Relaxed structures: V3S2

Sheets with different numbers of (001) layers were taken from layered V3S2, stacked as in the bulk. Each sheet stands free in vacuum, and its atoms and in-plane lattice relaxed.

A sheet of V3S2 (I4/mmm), 1 layer, relaxed in r2SCAN+D3(BJ):
5
Lattice="3.0765 0 0 0 3.0765 0 0 0 17.9624" pbc="T T F"
S 0 0 6.534
V 1.538 1.538 7.537
V 0 0 8.981
V 1.538 1.538 10.426
S 0 0 11.428

A sheet of V3S2 (I4/mmm), 1 layer, relaxed in rVV10:
5
Lattice="3.1169 0 0 0 3.1169 0 0 0 17.9624" pbc="T T F"
S 0 0 6.496
V 1.558 1.558 7.531
V 0 0 8.981
V 1.558 1.558 10.431
S 0 0 11.466

A sheet of V3S2 (I4/mmm), 1 layer, relaxed in r2SCAN+rVV10:
5
Lattice="3.0815 0 0 0 3.0815 0 0 0 17.9624" pbc="T T F"
S 0 0 6.533
V 1.541 1.541 7.537
V 0 0 8.981
V 1.541 1.541 10.426
S 0 0 11.429

A sheet of V3S2 (I4/mmm), 2 layers, relaxed in r2SCAN+D3(BJ):
10
Lattice="3.0752 0 0 0 3.0752 0 0 0 25.7881" pbc="T T F"
S 0 0 6.651
V 1.538 1.538 7.654
V 0 0 9.097
V 1.538 1.538 10.559
S 0 0 11.536
S 1.538 1.538 14.252
V 0 0 15.229
V 1.538 1.538 16.691
V 0 0 18.134
S 1.538 1.538 19.137

A sheet of V3S2 (I4/mmm), 2 layers, relaxed in rVV10:
10
Lattice="3.1178 0 0 0 3.1178 0 0 0 25.7881" pbc="T T F"
S 0 0 6.486
V 1.559 1.559 7.521
V 0 0 8.97
V 1.559 1.559 10.431
S 0 0 11.451
S 1.559 1.559 14.337
V 0 0 15.357
V 1.559 1.559 16.818
V 0 0 18.267
S 1.559 1.559 19.302

A sheet of V3S2 (I4/mmm), 2 layers, relaxed in r2SCAN+rVV10:
10
Lattice="3.082 0 0 0 3.082 0 0 0 25.7881" pbc="T T F"
S 0 0 6.596
V 1.541 1.541 7.598
V 0 0 9.042
V 1.541 1.541 10.502
S 0 0 11.488
S 1.541 1.541 14.301
V 0 0 15.286
V 1.541 1.541 16.746
V 0 0 18.19
S 1.541 1.541 19.192

A sheet of V3S2 (I4/mmm), 3 layers, relaxed in r2SCAN+D3(BJ):
15
Lattice="3.0745 0 0 0 3.0745 0 0 0 33.6138" pbc="T T F"
S 0 0 6.777
V 1.537 1.537 7.78
V 0 0 9.223
V 1.537 1.537 10.685
S 0 0 11.662
S 1.537 1.537 14.37
V 0 0 15.346
V 1.537 1.537 16.807
V 0 0 18.268
S 1.537 1.537 19.244
S 0 0 21.952
V 1.537 1.537 22.928
V 0 0 24.391
V 1.537 1.537 25.833
S 0 0 26.836

A sheet of V3S2 (I4/mmm), 3 layers, relaxed in rVV10:
15
Lattice="3.118 0 0 0 3.118 0 0 0 33.6138" pbc="T T F"
S 0 0 6.482
V 1.559 1.559 7.516
V 0 0 8.965
V 1.559 1.559 10.426
S 0 0 11.446
S 1.559 1.559 14.326
V 0 0 15.347
V 1.559 1.559 16.807
V 0 0 18.267
S 1.559 1.559 19.288
S 0 0 22.167
V 1.559 1.559 23.188
V 0 0 24.649
V 1.559 1.559 26.098
S 0 0 27.132

A sheet of V3S2 (I4/mmm), 3 layers, relaxed in r2SCAN+rVV10:
15
Lattice="3.0823 0 0 0 3.0823 0 0 0 33.6138" pbc="T T F"
S 0 0 6.661
V 1.541 1.541 7.663
V 0 0 9.108
V 1.541 1.541 10.567
S 0 0 11.553
S 1.541 1.541 14.363
V 0 0 15.348
V 1.541 1.541 16.807
V 0 0 18.266
S 1.541 1.541 19.251
S 0 0 22.061
V 1.541 1.541 23.047
V 0 0 24.506
V 1.541 1.541 25.95
S 0 0 26.953
